Relaxed structures from a DFT study of As substituting for Si at the coherent interface of C54 TiSi2(001) with O-terminated α-quartz SiO2(0001)

They can include metastable forms and reference structures, such as a clean host or a free molecule. Learned potentials proposed many of the starting structures, and made any amorphous part.

A periodic cell (AsO36Si52Ti19), relaxed in r2SCAN with the first 18 atoms held:
108
Lattice="7.1153 4.1324 0 -7.1577 4.1324 0 -1.769 0.4366 24.2586" pbc="T T T"
Si -3.811 5.605 0.044
Si -1.422 1.471 0.061
Si 0.935 5.606 0.055
Si -5.928 4.084 0.247
Si -1.172 4.086 0.249
Si 3.59 4.079 0.243
Si -2.284 0.858 21.632
Si -4.676 4.954 21.62
Si 0.068 4.98 21.626
O -5.15 3.595 22.317
O -0.385 3.609 22.315
O -2.787 7.751 22.315
O -2.396 1.996 22.814
O -4.781 6.104 22.794
O -0.05 6.122 22.802
Ti -5.499 3.092 24.097
Ti -0.74 3.095 24.093
Ti -3.137 7.232 24.092
Ti -0.184 0.66 2.197
Si 2.183 2.054 2.243
Ti -2.585 4.793 2.199
Ti 2.174 4.793 2.193
Si -0.219 6.19 2.248
Si -2.577 2.058 2.253
Si -4.959 3.366 2.276
Si -0.199 3.365 2.277
Si 4.556 3.366 2.278
Si -0.158 2.042 4.386
Si -2.61 3.397 4.375
Si 2.145 3.396 4.362
Ti -4.964 4.79 4.387
Ti -0.21 4.792 4.386
Ti 4.554 4.785 4.393
Si -2.552 6.169 4.393
Si 2.198 6.169 4.382
Si -0.26 7.53 4.374
Si 0.96 1.312 6.504
Ti -1.395 2.702 6.529
Ti 3.358 2.713 6.517
Si -3.744 4.127 6.512
Si 1.016 4.104 6.486
Si 5.777 4.107 6.531
Si -1.439 5.452 6.524
Si 3.317 5.455 6.506
Ti 0.97 6.845 6.519
Ti -3.716 2.697 8.627
Ti 0.979 2.724 8.617
Si -6.123 4.119 8.64
Si 0.948 5.44 8.635
Si -3.802 5.475 8.646
Si -1.393 1.3 8.692
Si -1.366 4.098 8.656
Si 3.386 4.12 8.651
Ti -1.399 6.835 8.69
Si -4.916 3.387 10.64
Si -0.187 3.41 10.743
Si 2.134 1.994 10.753
Si 4.473 3.464 10.754
Ti -2.619 4.806 10.785
Ti -0.093 0.609 10.925
Si -2.6 1.891 10.864
Ti 2.157 4.733 10.879
As -0.143 6.101 10.884
Si -1.555 3.065 12.545
Si 3.188 2.913 12.656
Ti -4.945 4.483 12.75
O -6.943 4.661 12.942
O 2.43 4.432 13.015
O -2.496 4.43 13.101
O -4.97 2.847 13.785
O -2.906 6.902 13.943
O -0.803 2.669 13.959
Si 2.469 5.517 14.3
Si -0.041 1.288 14.355
Si -2.367 5.458 14.426
O 3.949 5.493 14.933
O -5.68 5.591 14.944
O -0.869 5.555 14.943
O -0.835 0.517 15.521
O 1.525 4.881 15.461
O -3.296 4.827 15.584
Si 0.078 5.02 16.145
Si 4.819 4.941 16.165
Si -4.775 5.036 16.198
O -0.433 3.612 16.736
O -5.301 3.64 16.769
O 4.253 3.579 16.795
O -2.248 1.892 17.358
O 0.04 6.039 17.393
O -4.794 6.085 17.413
Si -1.346 3.079 17.97
Si 3.337 3.083 18.032
Si 0.941 7.218 18.016
O -7.139 4.216 18.63
O -2.317 4.218 18.572
O 2.408 4.252 18.622
O -5.19 2.584 19.19
O -0.399 2.572 19.174
O -2.868 6.665 19.205
Si -7.052 5.317 19.82
Si -2.296 5.28 19.801
Si 2.461 5.335 19.826
O -5.541 5.461 20.346
O -0.796 5.471 20.345
O -3.146 1.364 20.357
O -3.172 4.794 21.061
O -7.93 4.875 21.092
O 1.583 4.866 21.088

A periodic cell (AsO36Si52Ti19), relaxed in r2SCAN with the first 18 atoms held:
108
Lattice="7.1153 4.1324 0 -7.1577 4.1324 0 -1.769 0.4366 24.2586" pbc="T T T"
Si -3.811 5.605 0.044
Si -1.422 1.471 0.061
Si 0.935 5.606 0.055
Si -5.928 4.084 0.247
Si -1.172 4.086 0.249
Si 3.59 4.079 0.243
Si -2.284 0.858 21.632
Si -4.676 4.954 21.62
Si 0.068 4.98 21.626
O -5.15 3.595 22.317
O -0.385 3.609 22.315
O -2.787 7.751 22.315
O -2.396 1.996 22.814
O -4.781 6.104 22.794
O -0.05 6.122 22.802
Ti -5.499 3.092 24.097
Ti -0.74 3.095 24.093
Ti -3.137 7.232 24.092
Ti -0.179 0.668 2.199
Si 2.187 2.06 2.244
Ti -2.58 4.8 2.2
Ti 2.178 4.8 2.192
Si -0.213 6.197 2.249
Si -2.571 2.065 2.252
Si -4.954 3.373 2.276
Si -0.196 3.374 2.278
Si 4.561 3.373 2.278
Si -0.156 2.049 4.39
Si -2.609 3.403 4.378
Si 2.156 3.402 4.358
Ti -4.955 4.793 4.387
Ti -0.204 4.797 4.391
Ti 4.556 4.797 4.394
Si -2.549 6.175 4.394
Si 2.211 6.177 4.383
Si -0.254 7.539 4.369
Si 0.967 1.321 6.495
Ti -1.389 2.716 6.534
Ti 3.364 2.726 6.519
Si -3.731 4.133 6.524
Si 1.025 4.102 6.49
Si 5.779 4.119 6.521
Si -1.427 5.456 6.524
Si 3.321 5.468 6.517
Ti 0.976 6.853 6.509
Ti 0.957 2.7 8.625
Si -6.151 4.124 8.622
Si 0.949 5.42 8.591
Si -3.819 5.489 8.643
Si -1.4 1.304 8.684
Ti -3.719 2.712 8.674
Si -1.376 4.114 8.687
Si 3.375 4.121 8.664
Ti -1.416 6.857 8.657
Si -0.15 5.996 10.666
Si 2.119 2.062 10.777
As -4.958 3.268 10.764
Si 4.5 3.409 10.775
Si -0.181 3.474 10.786
Ti -2.655 4.797 10.791
Ti -0.097 0.609 10.903
Si -2.53 1.793 10.898
Ti 2.148 4.746 10.863
Si -1.569 3.054 12.563
Si 3.185 2.933 12.691
Ti -4.971 4.56 12.789
O -6.98 4.651 12.933
O 2.464 4.47 13.026
O -2.492 4.439 13.099
O -4.966 2.89 13.812
O -0.804 2.664 13.974
O -2.878 6.924 13.959
Si 2.481 5.556 14.306
Si -0.06 1.272 14.355
Si -2.357 5.469 14.425
O -5.676 5.548 14.908
O -0.857 5.549 14.937
O 3.958 5.529 14.951
O -0.835 0.511 15.536
O 1.539 4.899 15.463
O -3.288 4.837 15.581
Si 0.09 5.025 16.144
Si -4.771 5.031 16.187
Si 4.818 4.95 16.176
O -0.419 3.616 16.739
O -5.289 3.64 16.776
O 4.244 3.59 16.797
O -2.233 1.894 17.374
O 0.04 6.047 17.39
O -4.811 6.1 17.384
Si -1.333 3.087 17.974
Si 3.324 3.085 18.025
Si 0.943 7.222 18.018
O -7.137 4.222 18.628
O -2.31 4.222 18.571
O 2.397 4.252 18.622
O -5.192 2.584 19.194
O -0.388 2.582 19.18
O -2.885 6.658 19.198
Si -7.05 5.321 19.821
Si -2.298 5.283 19.8
Si 2.459 5.334 19.827
O -5.538 5.461 20.345
O -0.798 5.478 20.347
O -3.147 1.361 20.355
O -3.172 4.793 21.061
O -7.93 4.876 21.09
O 1.582 4.865 21.09

A periodic cell (AsO36Si52Ti19), relaxed in r2SCAN with the first 18 atoms held:
108
Lattice="7.1153 4.1324 0 -7.1577 4.1324 0 -1.769 0.4366 24.2586" pbc="T T T"
Si -3.811 5.605 0.044
Si -1.422 1.471 0.061
Si 0.935 5.606 0.055
Si -5.928 4.084 0.247
Si -1.172 4.086 0.249
Si 3.59 4.079 0.243
Si -2.284 0.858 21.632
Si -4.676 4.954 21.62
Si 0.068 4.98 21.626
O -5.15 3.595 22.317
O -0.385 3.609 22.315
O -2.787 7.751 22.315
O -2.396 1.996 22.814
O -4.781 6.104 22.794
O -0.05 6.122 22.802
Ti -5.499 3.092 24.097
Ti -0.74 3.095 24.093
Ti -3.137 7.232 24.092
Ti -0.178 0.667 2.197
Si -2.571 2.066 2.248
Si 2.189 2.059 2.245
Ti -2.58 4.799 2.197
Ti 2.179 4.798 2.191
Si -0.213 6.194 2.244
Si -4.953 3.373 2.275
Si -0.194 3.372 2.278
Si 4.564 3.371 2.275
Si -0.151 2.045 4.387
Si -2.602 3.404 4.374
Si 2.158 3.402 4.36
Ti -4.952 4.791 4.389
Ti -0.199 4.796 4.389
Ti 4.561 4.795 4.385
Si -2.546 6.174 4.388
Si 2.218 6.173 4.378
Si -0.246 7.535 4.36
Si 0.98 1.329 6.506
Ti -1.384 2.714 6.525
Ti 3.372 2.728 6.515
Si -3.733 4.125 6.525
Si 1.032 4.108 6.495
Si 5.784 4.108 6.5
Si -1.426 5.455 6.515
Si 3.326 5.464 6.512
Ti 0.981 6.849 6.496
Si -1.366 1.26 8.627
Ti 0.958 2.72 8.644
Si -6.143 4.109 8.619
Si 0.978 5.447 8.605
Si -3.816 5.483 8.637
Ti -1.399 6.848 8.644
Ti -3.688 2.703 8.671
Si -1.352 4.132 8.669
Si 3.408 4.123 8.658
Si -5.053 3.374 10.645
Si -0.078 6.084 10.693
Si 2.127 2.01 10.754
Si 4.494 3.293 10.762
Si -0.146 3.608 10.798
Ti -2.679 4.748 10.76
Ti 2.207 4.759 10.844
Ti -0.115 0.598 10.9
As -2.585 1.867 11.036
Si -1.448 3.166 12.599
Si 3.168 2.919 12.685
Ti -4.996 4.517 12.754
O -6.99 4.693 12.937
O 2.433 4.438 13.026
O -2.469 4.454 13.109
O -4.977 2.861 13.769
O -0.796 2.688 14.025
O -2.908 6.919 13.964
Si 2.466 5.534 14.295
Si -0.057 1.281 14.376
Si -2.372 5.478 14.443
O 3.942 5.52 14.942
O -5.687 5.558 14.946
O -0.872 5.568 14.957
O -0.852 0.504 15.532
O 1.523 4.9 15.461
O -3.297 4.828 15.591
Si 4.802 4.948 16.171
Si -4.776 5.025 16.206
Si 0.08 5.027 16.154
O -0.428 3.616 16.744
O -5.295 3.629 16.779
O 4.229 3.587 16.795
O -2.247 1.895 17.366
O 0.036 6.04 17.407
O -4.807 6.083 17.413
Si -1.345 3.083 17.975
Si 3.323 3.082 18.035
Si 0.94 7.218 18.027
O -7.139 4.22 18.632
O -2.318 4.22 18.573
O 2.395 4.249 18.629
O -5.191 2.584 19.201
O -0.399 2.576 19.179
O -2.874 6.665 19.202
Si -7.052 5.32 19.823
Si -2.297 5.283 19.802
Si 2.46 5.333 19.832
O -5.539 5.462 20.346
O -0.795 5.473 20.345
O -3.145 1.36 20.354
O -3.171 4.796 21.062
O -7.929 4.875 21.094
O 1.584 4.865 21.095

A periodic cell (AsO36Si52Ti19), relaxed in r2SCAN with the first 18 atoms held:
108
Lattice="7.1153 4.1324 0 -7.1577 4.1324 0 -1.769 0.4366 24.2586" pbc="T T T"
Si -3.811 5.605 0.044
Si -1.422 1.471 0.061
Si 0.935 5.606 0.055
Si -5.928 4.084 0.247
Si -1.172 4.086 0.249
Si 3.59 4.079 0.243
Si -2.284 0.858 21.632
Si -4.676 4.954 21.62
Si 0.068 4.98 21.626
O -5.15 3.595 22.317
O -0.385 3.609 22.315
O -2.787 7.751 22.315
O -2.396 1.996 22.814
O -4.781 6.104 22.794
O -0.05 6.122 22.802
Ti -5.499 3.092 24.097
Ti -0.74 3.095 24.093
Ti -3.137 7.232 24.092
Ti -0.176 0.671 2.197
Si -2.569 2.068 2.248
Si 2.192 2.065 2.244
Ti -2.577 4.803 2.198
Ti 2.183 4.802 2.191
Si -0.21 6.199 2.246
Si -4.948 3.378 2.273
Si -0.191 3.376 2.278
Si 4.565 3.372 2.274
Si -0.144 2.051 4.389
Si -2.591 3.405 4.37
Si 2.166 3.407 4.357
Ti -4.949 4.798 4.386
Ti -0.195 4.803 4.389
Ti 4.57 4.795 4.384
Si -2.537 6.177 4.392
Si 2.217 6.179 4.373
Si -0.252 7.543 4.366
Si 0.977 1.32 6.506
Ti -1.377 2.715 6.533
Ti 3.378 2.726 6.512
Si -3.721 4.133 6.504
Si 1.029 4.107 6.489
Si 5.796 4.125 6.526
Si -1.415 5.464 6.529
Si 3.34 5.47 6.491
Ti 0.987 6.866 6.495
Ti -3.706 2.711 8.62
Ti 0.995 2.723 8.624
Si 3.393 4.149 8.616
Si -3.816 5.455 8.629
Si 0.989 5.455 8.583
Si -1.386 1.321 8.696
Si -6.131 4.106 8.651
Si -1.355 4.114 8.676
Ti -1.403 6.854 8.688
Si 2.134 1.98 10.742
Si -4.98 3.321 10.67
Si -0.006 6.026 10.685
Si -0.156 3.491 10.782
Ti 2.197 4.731 10.829
Ti -2.64 4.78 10.765
Ti -0.105 0.618 10.931
Si -2.636 1.976 10.852
As 4.608 3.401 10.926
Si -1.559 3.087 12.54
Si 3.097 2.903 12.746
Ti -4.971 4.514 12.752
O 2.427 4.45 13.017
O -6.963 4.673 12.951
O -2.501 4.458 13.095
O -4.989 2.867 13.78
O -0.841 2.671 13.969
O -2.933 6.914 13.976
Si 2.448 5.54 14.301
Si -0.073 1.293 14.366
Si -2.393 5.462 14.438
O 3.918 5.515 14.952
O -5.722 5.605 14.977
O -0.9 5.564 14.963
O 1.497 4.889 15.448
O -0.871 0.507 15.519
O -3.33 4.817 15.58
Si 0.058 5.018 16.15
Si 4.79 4.941 16.171
Si -4.802 5.032 16.209
O -0.448 3.604 16.733
O -5.326 3.63 16.768
O 4.222 3.578 16.795
O -2.258 1.884 17.372
O 0.029 6.024 17.409
O -4.804 6.069 17.434
Si -1.354 3.073 17.974
Si 3.324 3.076 18.041
Si 0.928 7.209 18.024
O -7.149 4.207 18.64
O -2.321 4.214 18.576
O 2.395 4.243 18.633
O -5.19 2.58 19.19
O -0.399 2.569 19.172
O -2.868 6.664 19.206
Si -7.053 5.315 19.822
Si -2.296 5.279 19.802
Si 2.46 5.333 19.83
O -5.54 5.459 20.345
O -0.794 5.469 20.344
O -3.145 1.362 20.355
O -3.171 4.795 21.064
O -7.928 4.878 21.098
O 1.585 4.869 21.096

A periodic cell (AsO36Si52Ti19), relaxed in r2SCAN with the first 18 atoms held:
108
Lattice="7.1153 4.1324 0 -7.1577 4.1324 0 -1.769 0.4366 24.2586" pbc="T T T"
Si -3.811 5.605 0.044
Si -1.422 1.471 0.061
Si 0.935 5.606 0.055
Si -5.928 4.084 0.247
Si -1.172 4.086 0.249
Si 3.59 4.079 0.243
Si -2.284 0.858 21.632
Si -4.676 4.954 21.62
Si 0.068 4.98 21.626
O -5.15 3.595 22.317
O -0.385 3.609 22.315
O -2.787 7.751 22.315
O -2.396 1.996 22.814
O -4.781 6.104 22.794
O -0.05 6.122 22.802
Ti -5.499 3.092 24.097
Ti -0.74 3.095 24.093
Ti -3.137 7.232 24.092
Ti -0.175 0.673 2.197
Si -2.568 2.071 2.249
Si 2.191 2.065 2.243
Ti -2.577 4.804 2.198
Ti 2.182 4.804 2.191
Si -0.21 6.201 2.245
Si -4.95 3.379 2.276
Si -0.192 3.375 2.277
Si 4.567 3.378 2.274
Si -0.142 2.054 4.391
Si -2.594 3.41 4.372
Si 2.159 3.408 4.359
Ti -4.954 4.801 4.389
Ti -0.192 4.8 4.385
Ti 4.568 4.8 4.388
Si -2.546 6.181 4.385
Si 2.218 6.178 4.378
Si -0.246 7.543 4.363
Si 0.976 1.328 6.522
Ti -1.379 2.715 6.527
Ti 3.373 2.737 6.512
Si -3.732 4.134 6.508
Si 1.034 4.106 6.498
Si 5.795 4.125 6.516
Si -1.415 5.476 6.5
Si 3.333 5.466 6.505
Ti 0.985 6.859 6.499
Ti -3.686 2.716 8.635
Si -1.378 4.159 8.611
Si -3.797 5.481 8.617
Si 0.971 5.457 8.603
Ti -1.413 6.852 8.649
Si -1.402 1.285 8.684
Ti 0.964 2.721 8.668
Si -6.125 4.093 8.65
Si 3.395 4.138 8.659
Si 2.226 1.946 10.739
Si -4.948 3.316 10.677
Ti -2.615 4.782 10.741
Si -0.076 6.155 10.677
Si 4.516 3.437 10.784
Ti 2.145 4.738 10.847
Ti -0.072 0.624 10.912
Si -2.623 1.841 10.869
As -0.159 3.507 10.931
Si -1.682 3.016 12.619
Si 3.182 2.925 12.679
Ti -4.942 4.503 12.754
O -6.939 4.692 12.936
O 2.435 4.439 13.021
O -2.535 4.432 13.119
O -4.979 2.859 13.796
O -0.843 2.659 13.988
O -2.902 6.909 13.959
Si 2.459 5.525 14.301
Si -0.053 1.283 14.365
Si -2.383 5.464 14.448
O -0.88 5.54 14.948
O 3.937 5.505 14.943
O -5.701 5.601 14.967
O -0.852 0.492 15.514
O 1.518 4.883 15.462
O -3.312 4.833 15.601
Si 4.808 4.934 16.166
Si -4.793 5.037 16.214
Si 0.074 5.014 16.15
O -0.434 3.604 16.74
O -5.315 3.636 16.773
O 4.233 3.574 16.793
O -2.243 1.881 17.362
O 0.03 6.033 17.399
O -4.809 6.081 17.433
Si -1.348 3.073 17.975
Si 3.328 3.08 18.039
Si 0.931 7.213 18.022
O -7.148 4.21 18.636
O -2.32 4.212 18.573
O 2.403 4.25 18.63
O -5.193 2.582 19.192
O -0.399 2.57 19.178
O -2.867 6.662 19.204
Si -7.053 5.314 19.823
Si -2.296 5.277 19.801
Si 2.461 5.336 19.831
O -5.54 5.458 20.345
O -0.794 5.468 20.343
O -3.145 1.365 20.355
O -3.172 4.794 21.062
O -7.928 4.874 21.096
O 1.585 4.868 21.094

A periodic cell (AsO36Si52Ti19), relaxed in r2SCAN with the first 18 atoms held:
108
Lattice="7.1153 4.1324 0 -7.1577 4.1324 0 -1.769 0.4366 24.2586" pbc="T T T"
Si -3.811 5.605 0.044
Si -1.422 1.471 0.061
Si 0.935 5.606 0.055
Si -5.928 4.084 0.247
Si -1.172 4.086 0.249
Si 3.59 4.079 0.243
Si -2.284 0.858 21.632
Si -4.676 4.954 21.62
Si 0.068 4.98 21.626
O -5.15 3.595 22.317
O -0.385 3.609 22.315
O -2.787 7.751 22.315
O -2.396 1.996 22.814
O -4.781 6.104 22.794
O -0.05 6.122 22.802
Ti -5.499 3.092 24.097
Ti -0.74 3.095 24.093
Ti -3.137 7.232 24.092
Ti -0.175 0.674 2.195
Si -2.566 2.068 2.249
Si 2.193 2.066 2.244
Ti -2.577 4.803 2.2
Ti 2.182 4.802 2.191
Si -0.211 6.192 2.244
Si -4.947 3.377 2.272
Si -0.191 3.376 2.28
Si 4.567 3.376 2.276
Si -0.227 7.537 4.345
Si -0.14 2.053 4.394
Si -2.594 3.403 4.377
Si 2.163 3.405 4.36
Ti -4.944 4.797 4.386
Ti -0.191 4.799 4.394
Ti 4.569 4.799 4.389
Si -2.54 6.18 4.392
Si 2.224 6.181 4.375
Si 0.992 1.31 6.502
Ti -1.378 2.719 6.548
Ti 3.38 2.734 6.521
Si -3.723 4.137 6.517
Si 1.036 4.105 6.502
Si 5.807 4.08 6.473
Si -1.42 5.469 6.521
Si 3.311 5.456 6.5
Ti 0.987 6.854 6.497
Ti -3.685 2.712 8.642
Ti 0.933 2.699 8.639
Si -6.039 4.065 8.649
Si 0.978 5.45 8.606
Si -3.804 5.487 8.647
As -1.401 1.305 8.7
Si 3.315 4.091 8.672
Si -1.36 4.197 8.686
Ti -1.402 6.878 8.669
Si -4.958 3.299 10.695
Si -0.072 6.072 10.686
Si 2.13 2.006 10.757
Si 4.48 3.44 10.787
Si -0.2 3.544 10.794
Ti -2.654 4.807 10.8
Ti -0.101 0.621 10.893
Ti 2.149 4.742 10.886
Si -2.689 1.91 10.963
Si -1.568 3.083 12.57
Si 3.165 2.916 12.686
Ti -4.978 4.516 12.762
O -6.977 4.679 12.922
O 2.413 4.437 13.032
O -2.502 4.455 13.11
O -4.995 2.866 13.796
O -0.818 2.676 13.981
O -2.914 6.919 13.965
Si 2.453 5.535 14.305
Si -0.066 1.284 14.353
Si -2.38 5.473 14.442
O 3.932 5.515 14.942
O -5.699 5.57 14.936
O -0.881 5.563 14.957
O -0.857 0.506 15.514
O 1.515 4.893 15.47
O -3.31 4.831 15.591
Si 4.801 4.942 16.164
Si -4.792 5.032 16.199
Si 0.069 5.023 16.154
O -0.439 3.611 16.739
O -5.313 3.636 16.774
O 4.233 3.58 16.792
O -2.248 1.885 17.364
O 0.029 6.035 17.408
O -4.817 6.088 17.407
Si -1.349 3.075 17.974
Si 3.322 3.079 18.029
Si 0.934 7.215 18.024
O -7.145 4.213 18.638
O -2.322 4.211 18.576
O 2.398 4.248 18.628
O -5.19 2.583 19.193
O -0.399 2.572 19.176
O -2.878 6.657 19.198
Si -7.053 5.317 19.823
Si -2.298 5.278 19.8
Si 2.46 5.334 19.828
O -5.54 5.461 20.346
O -0.797 5.471 20.345
O -3.145 1.361 20.355
O -3.171 4.795 21.064
O -7.928 4.877 21.097
O 1.584 4.868 21.093

A periodic cell (AsO36Si52Ti19), relaxed in r2SCAN with the first 18 atoms held:
108
Lattice="7.1153 4.1324 0 -7.1577 4.1324 0 -1.769 0.4366 24.2586" pbc="T T T"
Si -3.811 5.605 0.044
Si -1.422 1.471 0.061
Si 0.935 5.606 0.055
Si -5.928 4.084 0.247
Si -1.172 4.086 0.249
Si 3.59 4.079 0.243
Si -2.284 0.858 21.632
Si -4.676 4.954 21.62
Si 0.068 4.98 21.626
O -5.15 3.595 22.317
O -0.385 3.609 22.315
O -2.787 7.751 22.315
O -2.396 1.996 22.814
O -4.781 6.104 22.794
O -0.05 6.122 22.802
Ti -5.499 3.092 24.097
Ti -0.74 3.095 24.093
Ti -3.137 7.232 24.092
Ti -0.163 0.687 2.197
Si -2.556 2.083 2.248
Si 2.205 2.073 2.241
Ti -2.56 4.815 2.196
Ti 2.197 4.816 2.191
Si -0.197 6.219 2.243
Si -4.931 3.397 2.274
Si -0.177 3.386 2.274
Si 4.58 3.384 2.271
Si 2.199 3.417 4.35
Si -0.11 2.072 4.394
Si -2.557 3.42 4.374
Ti -4.921 4.816 4.391
Ti -0.162 4.813 4.376
Ti 4.604 4.812 4.375
Si -2.5 6.191 4.377
Si 2.237 6.2 4.367
Si -0.219 7.558 4.364
Si 1.015 1.349 6.529
Ti -1.335 2.747 6.549
Ti 3.428 2.748 6.493
Si 1.076 4.121 6.475
Si -3.684 4.156 6.501
Si 5.831 4.167 6.511
Si -1.363 5.486 6.507
Si 3.379 5.508 6.472
Ti 1.025 6.894 6.499
Si 3.463 4.197 8.546
Si 1.057 5.451 8.544
Ti -3.644 2.751 8.616
Si -3.713 5.508 8.638
Ti -1.321 6.893 8.603
Ti 1.044 2.751 8.656
Si -6.043 4.127 8.68
Si -1.284 4.171 8.696
Si -1.327 1.355 8.765
Si 2.38 2.069 10.697
Si -4.863 3.354 10.71
Si 4.474 3.523 10.67
Si 0.049 6.132 10.665
Si -2.597 1.919 10.846
Si -0.107 3.599 10.793
Ti -2.482 4.921 10.854
Ti -0.016 0.672 10.99
Ti 2.239 4.785 11.01
As -1.292 6.957 12.386
Si -1.483 2.998 12.558
O 2.171 4.81 12.838
Ti -4.792 4.675 12.86
O -6.685 5.002 13.012
O -2.558 4.196 13.103
O -3.812 6.129 13.731
O -5.051 3.087 13.839
O -0.828 2.715 14.04
Si 2.268 5.664 14.218
Si -0.042 1.367 14.485
Si -2.686 5.239 14.453
O 3.727 5.483 14.897
O -1.247 5.634 15.03
O 1.231 5.065 15.318
O -1.04 0.443 15.351
O -5.866 5.666 15.353
O -3.421 4.563 15.727
Si 4.655 4.911 16.075
Si -0.161 5.076 16.108
Si -4.859 4.916 16.375
O 4.084 3.544 16.714
O -0.546 3.613 16.678
O -5.445 3.51 16.843
O -2.297 1.831 17.297
O -0.151 5.989 17.444
O -4.727 5.899 17.636
Si -1.409 3.028 17.924
Si 0.803 7.112 18.087
Si -3.814 7.153 18.058
O -2.36 4.145 18.603
O -7.219 4.147 18.706
O 2.402 4.167 18.676
O -0.416 2.522 19.098
O 1.823 6.616 19.231
O -2.756 6.675 19.177
Si -7.067 5.307 19.821
Si -2.283 5.256 19.782
Si 2.446 5.272 19.854
O -0.777 5.429 20.329
O -3.157 1.353 20.359
O -5.557 5.454 20.356
O -3.172 4.823 21.059
O 1.598 4.825 21.147
O -7.924 4.913 21.125

A periodic cell (O36Si53Ti19), relaxed in r2SCAN with the first 18 atoms held:
108
Lattice="7.1153 4.1324 0 -7.1577 4.1324 0 -1.769 0.4366 24.2586" pbc="T T T"
Si -3.811 5.605 0.044
Si -1.422 1.471 0.061
Si 0.935 5.606 0.055
Si -5.928 4.084 0.247
Si -1.172 4.086 0.249
Si 3.59 4.079 0.243
Si -2.284 0.858 21.632
Si -4.676 4.954 21.62
Si 0.068 4.98 21.626
O -5.15 3.595 22.317
O -0.385 3.609 22.315
O -2.787 7.751 22.315
O -2.396 1.996 22.814
O -4.781 6.104 22.794
O -0.05 6.122 22.802
Ti -5.499 3.092 24.097
Ti -0.74 3.095 24.093
Ti -3.137 7.232 24.092
Ti -0.165 0.681 2.2
Si 2.2 2.068 2.241
Ti -2.562 4.811 2.198
Ti 2.194 4.812 2.186
Si -0.195 6.21 2.247
Si -2.556 2.076 2.254
Si -4.932 3.392 2.272
Si -0.18 3.383 2.278
Si 4.577 3.381 2.275
Si 2.199 3.413 4.345
Si -0.111 2.064 4.397
Si -2.557 3.413 4.378
Ti -4.919 4.808 4.387
Ti -0.165 4.81 4.388
Ti 4.607 4.802 4.388
Si -2.498 6.186 4.384
Si 2.236 6.193 4.363
Si -0.221 7.549 4.37
Si 1.011 1.322 6.521
Ti 3.418 2.736 6.492
Si 1.072 4.108 6.468
Si 5.832 4.141 6.545
Si -3.681 4.155 6.498
Si -1.367 5.486 6.54
Si 3.379 5.506 6.466
Ti 1.029 6.882 6.501
Ti -1.335 2.732 6.555
Si 3.449 4.183 8.539
Si 1.077 5.436 8.545
Ti 1.047 2.729 8.632
Ti -3.634 2.751 8.612
Si -3.708 5.503 8.642
Si -6.051 4.111 8.686
Si -1.279 4.148 8.702
Ti -1.32 6.877 8.689
Si -1.319 1.34 8.768
Si 4.345 3.508 10.645
Si 2.332 2.031 10.695
Si -4.853 3.351 10.706
Si 0.139 6.057 10.654
Si -2.598 1.92 10.84
Si -0.084 3.519 10.786
Ti -2.512 4.833 10.825
Ti -0.001 0.67 10.993
Ti 2.236 4.763 11.031
Si -1.32 6.906 12.135
Si -1.47 2.975 12.549
Ti -4.781 4.669 12.85
O 2.185 4.798 12.855
O -6.699 4.924 13.016
O -2.539 4.173 13.105
O -3.769 6.136 13.694
O -5.015 3.083 13.842
O -0.803 2.69 14.025
Si 2.295 5.663 14.225
Si -2.661 5.238 14.427
Si -0.026 1.338 14.476
O 3.756 5.476 14.897
O -1.204 5.661 14.947
O 1.26 5.076 15.332
O -5.836 5.655 15.322
O -1.018 0.427 15.36
O -3.38 4.597 15.727
Si 4.678 4.91 16.08
Si -0.155 5.105 16.078
Si -4.831 4.925 16.364
O 4.103 3.548 16.724
O -0.561 3.652 16.658
O -5.408 3.518 16.841
O -2.276 1.84 17.291
O -0.163 6.032 17.404
O -4.725 5.913 17.623
Si -1.399 3.048 17.912
Si 0.811 7.128 18.069
Si -3.809 7.16 18.06
O -2.359 4.151 18.602
O -7.207 4.167 18.687
O 2.404 4.173 18.673
O -0.398 2.542 19.081
O 1.809 6.613 19.224
O -2.761 6.678 19.186
Si -7.063 5.321 19.809
Si -2.284 5.258 19.786
Si 2.442 5.276 19.852
O -0.777 5.43 20.329
O -3.162 1.358 20.362
O -5.555 5.458 20.355
O -3.171 4.821 21.061
O 1.596 4.826 21.145
O -7.929 4.923 21.108
